Relaxed structures from a DFT study of the aqueous oxidation of the Si-H bond of Si(SiH3)(PH2)(OH)-H (a cluster model of silicon with phosphorus) by H2O2; 3 further explicit waters, multistep oxidation

They can include metastable forms and fragments. Learned potentials proposed many of the starting structures.

The reactants' complex (15 H, 6 O, 1 P and 2 Si atoms, singlet), relaxed in B3LYP-D4 in a continuum of water:
24
pbc="F F F"
O 0.442 1.498 -0.642
Si -1.177 1.412 -0.276
Si -1.487 2.575 1.736
P -1.78 -0.773 -0.113
H -1.999 1.973 -1.383
O 0.018 -3.118 -1.686
O 1.281 -2.442 -1.553
O 1.231 0.046 -2.707
O 2.102 0.48 1.329
O 1.572 -2.176 1.064
H 0.75 0.988 -1.45
H -1.098 4.006 1.618
H -0.656 1.941 2.794
H -2.916 2.496 2.136
H -1.485 -0.942 1.265
H -3.169 -0.531 0.057
H -0.634 -2.436 -1.396
H 1.408 -2.37 -0.555
H 0.567 0.036 -3.414
H 1.228 -0.871 -2.336
H 1.797 0.858 2.167
H 1.542 0.908 0.64
H 1.741 -1.209 1.215
H 0.719 -2.35 1.49

The products' complex (15 H, 6 O, 1 P and 2 Si atoms, singlet), relaxed in B3LYP-D4 in a continuum of water:
24
pbc="F F F"
O -0.748 1.138 -0.205
Si -0.87 -0.447 0.275
Si -1.919 -1.757 -1.366
P -1.919 -0.326 2.273
H 1.209 -0.692 1.195
O 0.556 1.353 -2.531
O 0.636 -1.11 0.488
O 0.899 2.569 1.541
O 2.09 0.217 2.3
O 2.127 -0.808 -1.875
H -0.323 1.29 -1.098
H -3.282 -1.227 -1.635
H -1.15 -1.749 -2.64
H -2.046 -3.163 -0.899
H -3.19 -0.018 1.714
H -2.16 -1.725 2.352
H 1.174 0.589 -2.41
H 0.016 1.125 -3.303
H 0.364 3.017 2.213
H 0.248 2.167 0.921
H 1.847 -0.011 3.211
H 1.703 1.116 2.146
H 3.039 -0.56 -1.66
H 1.7 -0.988 -1.007

An intermediate (15 H, 6 O, 1 P and 2 Si atoms, singlet), relaxed in B3LYP-D4 in a continuum of water:
24
pbc="F F F"
O -1.722 -0.639 -0.081
Si -0.192 -1.338 0.308
Si 0.488 -3.256 -0.873
P 1.371 -0.317 1.655
H -0.786 -2.09 1.512
O -0.226 -0.329 -2.303
O 0.477 -0.162 -1.041
O 1.243 3.029 1.519
O -2.302 2.003 -0.398
O 0.218 2.318 -0.765
H -2.456 -1.073 0.378
H -0.66 -3.944 -1.536
H 1.52 -3.033 -1.925
H 1.056 -4.246 0.09
H 2.525 -0.383 0.833
H 1.664 -1.468 2.429
H -1.161 -0.281 -2.018
H -2.649 2.367 0.431
H 1.362 2.144 1.924
H 2.137 3.404 1.467
H -2.178 1.032 -0.233
H -0.794 2.344 -0.612
H 0.41 1.284 -0.86
H 0.653 2.634 0.097

An intermediate (15 H, 6 O, 1 P and 2 Si atoms, singlet), relaxed in B3LYP-D4 in a continuum of water:
24
pbc="F F F"
O 0.78 -0.937 0.844
Si -0.385 -0.92 -1.194
Si 0.724 1.132 -1.443
P -2.152 -0.874 0.247
H 0.399 -2.17 -1.303
O -1.149 -1.148 -2.752
O -2.085 -0.059 -2.983
O 0.646 1.197 2.541
O -1.916 2.036 1.97
O 3.436 -1.39 0.285
H 0.744 -0.168 1.47
H 2.194 0.948 -1.303
H 0.473 1.743 -2.777
H 0.282 2.1 -0.405
H -3.13 -1.392 -0.639
H -1.873 -2.103 0.895
H -2.198 1.224 1.499
H -0.271 1.546 2.417
H 0.689 0.923 3.469
H -1.674 0.407 -3.733
H 1.738 -1.112 0.679
H -2.512 2.096 2.734
H 3.649 -0.798 -0.454
H 3.592 -2.281 -0.065
